Relaxed surfaces of Sr3Sn4S5 (R-3m)

Miller indices refer to the conventional cell with roughly a = 4.6 Å, c = 61.2 Å. A slab's termination, or an adsorbate's site, needn't be the most stable one. Unless it was free, the lattice is the bulk crystal's, which may come from another functional.

A (0 1 -1 11) slab (40 S, 32 Sn and 24 Sr atoms), relaxed in r2SCAN+rVV10 with the first 32 atoms held:
96
Lattice="9.1542 0 0 2.2886 25.0519 0 0 0 28.3143" pbc="T T F"
Sn 4.577 7.361 11.857
Sn 9.154 7.361 11.857
Sn 2.289 5.866 12.414
Sn 6.866 5.866 12.414
S 4.577 13.179 12.757
S 9.154 13.179 12.757
Sr 2.289 11.254 13.007
Sr 6.866 11.254 13.007
S 4.577 9.328 13.257
S 9.154 9.328 13.257
Sn 2.289 16.641 13.6
Sn 6.866 16.641 13.6
S 4.577 1.6 14.242
S 9.154 1.6 14.242
Sn 4.577 15.146 14.157
Sn 9.154 15.146 14.157
Sr 4.577 24.743 14.504
Sr 9.154 24.743 14.504
S 2.289 22.63 14.621
S 6.866 22.63 14.621
Sr 4.577 20.516 14.738
Sr 9.154 20.516 14.738
S 2.289 18.607 15
S 6.866 18.607 15
Sn 2.289 5.062 15.085
Sn 6.866 5.062 15.085
Sn 4.577 3.566 15.643
Sn 9.154 3.566 15.643
S 2.289 10.88 15.985
S 6.866 10.88 15.985
Sr 4.577 8.954 16.236
Sr 9.154 8.954 16.236
Sn 9.157 21.477 7.642
S 4.596 5.861 8.033
S 9.136 5.866 8.04
Sn 6.862 9.925 8.029
Sr 6.867 4.024 8.34
S 4.51 1.854 8.402
S 9.221 1.856 8.402
Sr 2.288 4.016 8.359
S 7.193 22.828 8.541
S 11.118 22.832 8.54
Sr 4.577 24.76 8.511
Sr 9.154 25.017 8.614
Sn 4.888 8.026 9.063
Sn 8.849 8.035 9.067
Sn 2.295 9.197 9.102
S 6.896 15.363 9.539
S 2.256 15.294 9.57
S 2.303 11.462 9.928
Sr 4.618 13.548 9.905
Sr 9.111 13.479 9.885
Sn 9.157 19.25 9.881
S 6.842 11.513 9.957
Sn 4.566 18.585 10.732
Sn 2.016 17.363 10.783
Sn 7.13 17.401 10.798
S 2.289 3.758 11.247
S 6.866 3.759 11.23
Sr 4.56 1.864 11.355
Sr 9.171 1.865 11.356
S 4.578 24.709 11.44
Sr 2.224 22.658 11.508
Sr 6.931 22.652 11.508
S 9.153 24.829 11.545
S 4.57 20.749 11.739
S 9.16 20.732 11.838
S 2.276 7.063 16.44
S 6.869 7.068 16.438
Sn 9.183 14.348 16.939
Sn 4.645 14.317 16.969
S 4.568 24.491 17.529
Sn 2.319 12.674 17.642
Sr 2.319 22.514 17.554
Sr 6.83 22.517 17.555
S 9.15 24.529 17.578
Sn 6.951 12.658 17.665
S 4.58 20.478 17.716
S 9.155 20.528 17.734
Sr 2.303 18.299 17.841
Sr 6.879 18.302 17.843
S 4.593 16.412 18.171
S 9.173 16.427 18.169
Sn 6.849 1.728 18.433
Sn 0.284 2.894 18.444
Sn 4.247 2.868 18.436
S 4.51 8.802 19.225
Sr 2.25 6.808 19.308
Sr 6.795 6.75 19.288
S 9.094 9.086 19.258
Sn 2.265 0.994 19.483
S 4.507 4.983 19.607
S 9.12 5.013 19.603
Sn 4.144 11.142 19.934
Sn 7.457 11.062 20.134
Sn 1.212 11.205 20.097

A (0 1 -1 14) slab (20 S, 16 Sn and 12 Sr atoms), relaxed in r2SCAN+rVV10:
48
Lattice="4.5771 0 0 0 27.5415 0 0 0 26.8866" pbc="T T F"
Sn 0 19.379 7.971
Sn 0 7.769 8.146
S 2.289 20.67 8.871
S 2.289 9.062 9.028
S 2.289 13.344 8.955
S 2.289 1.617 9.244
Sr 0 23.086 9.188
Sr 0 11.569 9.285
S 2.289 25.001 9.268
Sr 0 27.312 9.499
Sn 0 17.013 9.868
Sn 0 5.375 10.039
Sn 2.289 15.332 10.387
Sn 2.289 3.684 10.534
S 0 18.578 11.777
Sr 2.289 20.454 11.876
S 0 6.901 11.968
S 0 10.777 12.022
S 0 22.584 12.02
Sr 2.289 8.827 12.057
Sr 2.289 24.772 12.269
S 0 26.645 12.303
Sn 2.289 14.157 13.022
Sn 2.289 2.563 13.203
Sn 0 12.585 13.683
Sn 0 0.991 13.864
S 2.289 16.045 14.584
Sr 0 17.917 14.617
Sr 0 6.321 14.829
S 2.289 4.371 14.865
S 2.289 8.247 14.918
S 2.289 20.106 14.866
Sr 0 22.236 15.01
S 2.289 24.111 15.109
Sn 0 11.464 16.352
Sn 0 27.357 16.5
Sn 2.289 9.773 16.848
Sn 2.289 25.676 17.018
Sr 2.289 15.377 17.387
Sr 2.289 3.579 17.602
S 0 13.53 17.643
S 0 17.688 17.619
Sr 2.289 19.604 17.699
S 0 1.804 17.931
S 0 6.086 17.859
S 0 22.02 18.016
Sn 2.289 7.379 18.741
Sn 2.289 23.31 18.915

A (0 1 -1 11) slab (20 S, 16 Sn and 12 Sr atoms), relaxed in r2SCAN+rVV10 with the first 17 atoms held:
48
Lattice="4.5771 0 0 2.2886 25.0519 0 0 0 28.2294" pbc="T T F"
Sn 4.577 11.961 11.772
Sn 2.289 10.466 12.329
S 4.577 17.779 12.672
Sr 2.289 15.853 12.922
S 4.577 13.927 13.172
Sn 2.289 21.24 13.515
Sn 4.577 19.745 14.072
S 4.577 6.2 14.157
Sr 2.289 4.29 14.419
S 4.577 2.177 14.536
Sr 2.289 0.064 14.653
S 2.289 23.206 14.915
Sn 2.289 9.661 15
Sn 4.577 8.166 15.558
S 2.289 15.479 15.9
Sr 4.577 13.553 16.151
S 2.289 11.627 16.401
S 4.577 10.398 7.906
Sr 2.289 8.553 8.237
S 4.577 6.288 8.31
Sn 2.289 14.134 8.332
Sr 2.289 4.294 8.536
S 4.577 2.008 8.686
Sn 4.577 12.57 8.971
Sn 2.289 0.297 9.064
S 2.289 19.969 9.668
Sr 4.577 18.087 9.822
S 2.289 16.08 9.859
Sn 2.289 22.157 10.679
S 2.289 8.37 11.122
Sr 4.577 6.465 11.281
S 2.289 4.337 11.414
S 2.289 0.292 11.538
Sr 4.577 2.219 11.599
Sn 4.577 18.998 16.806
S 2.289 3.964 17.407
Sr 4.577 2.043 17.496
Sn 2.289 17.378 17.471
S 2.289 -0.001 17.62
Sr 2.289 22.908 17.75
S 4.577 21.003 18.115
Sn 4.577 7.341 18.302
Sn 2.289 5.67 19.213
Sr 2.289 11.108 19.236
S 4.577 13.128 19.176
S 4.577 9.362 19.637
Sn 4.577 15.425 19.863
Sn 2.289 17.05 20.36

A (0 1 -1 11) slab (20 S, 16 Sn and 12 Sr atoms), relaxed in r2SCAN+rVV10 with the first 17 atoms held:
48
Lattice="4.5771 0 0 2.2886 25.0519 0 0 0 28.2294" pbc="T T F"
Sn 4.577 11.961 11.772
Sn 2.289 10.466 12.329
S 4.577 17.779 12.672
Sr 2.289 15.853 12.922
S 4.577 13.927 13.172
Sn 2.289 21.24 13.515
Sn 4.577 19.745 14.072
S 4.577 6.2 14.157
Sr 2.289 4.29 14.419
S 4.577 2.177 14.536
Sr 2.289 0.064 14.653
S 2.289 23.206 14.915
Sn 2.289 9.661 15
Sn 4.577 8.166 15.558
S 2.289 15.479 15.9
Sr 4.577 13.553 16.151
S 2.289 11.627 16.401
S 4.577 10.397 7.926
Sr 2.289 8.552 8.241
S 4.577 6.284 8.313
Sn 2.289 14.181 8.268
Sr 2.289 4.287 8.538
S 4.577 2.006 8.689
Sn 4.577 12.58 8.976
Sn 2.289 0.291 9.074
S 2.289 19.967 9.66
Sr 4.577 18.09 9.819
S 2.289 16.08 9.859
Sn 2.289 22.155 10.676
S 2.289 8.367 11.127
Sr 4.577 6.464 11.278
S 2.289 4.343 11.419
S 2.289 0.306 11.549
Sr 4.577 2.222 11.599
Sn 4.577 18.994 16.809
S 2.289 3.962 17.415
Sr 4.577 2.038 17.492
Sn 2.289 17.378 17.473
S 2.289 0.007 17.621
Sr 2.289 22.901 17.747
S 4.577 21.005 18.115
Sn 4.577 7.352 18.314
Sn 2.289 5.768 19.104
Sr 2.289 11.121 19.239
S 4.577 13.131 19.177
S 4.577 9.372 19.642
Sn 4.577 15.429 19.868
Sn 2.289 17.049 20.364

A (01-18) slab (15 S, 12 Sn and 9 Sr atoms), relaxed in r2SCAN+rVV10 with the first 12 atoms held:
36
Lattice="4.5771 0 0 0 22.9801 0 0 0 24.3204" pbc="T T F"
S 2.289 9.95 11.22
Sn 0 13.495 11.568
S 0 19.382 11.642
Sr 0 8.096 11.748
Sn 2.289 22.927 11.99
S 2.289 6.02 12.16
Sr 2.289 17.51 12.16
Sn 2.289 12.093 12.33
Sr 0 3.944 12.573
S 0 15.639 12.679
Sn 0 21.525 12.752
S 2.289 2.091 13.101
S 0 11.585 7.772
Sn 2.289 15.286 7.826
S 2.289 21.086 8.145
Sn 0 1.747 8.197
Sr 2.289 9.795 8.359
Sn 0 13.801 8.696
Sr 0 19.351 8.746
S 0 7.687 8.8
Sn 2.289 0.301 9.125
S 2.289 17.373 9.119
Sr 2.289 5.707 9.224
S 0 3.806 9.545
S 0 8.234 14.776
Sr 2.289 6.333 15.096
Sn 2.289 11.74 15.195
S 2.289 17.647 15.201
S 0 4.353 15.52
Sr 0 15.669 15.574
Sn 0 21.22 15.624
Sr 2.289 2.245 15.961
Sn 0 10.293 16.123
S 2.289 13.935 16.176
S 0 0.455 16.549
Sn 2.289 19.735 16.494

A (0001) slab (10 S, 8 Sn and 6 Sr atoms), relaxed in r2SCAN+rVV10 with the first 14 atoms held:
24
Lattice="4.5771 0 0 0 7.9278 0 0 0 35.8047" pbc="T T F"
Sr 0 2.643 12.411
Sr 2.289 6.606 12.411
S 0 0 14.065
S 2.289 3.964 14.065
Sr 2.289 1.321 15.718
Sr 0 5.285 15.718
S 0 2.643 17.121
S 2.289 6.606 17.121
Sn 0 2.643 19.535
Sn 2.289 6.606 19.535
Sn 0 0 20.43
Sn 2.289 3.964 20.43
S 0 0 22.844
S 2.289 3.964 22.844
Sn 2.289 2.567 8.567
Sn 0 4.555 8.676
Sn 0 0.752 8.921
S 2.289 1.324 10.895
S 0 5.275 11.032
Sr 2.289 1.341 24.154
Sr 0 5.26 24.365
S 0 2.348 25.78
S 2.289 6.914 25.914
Sn 0 0.253 27.088
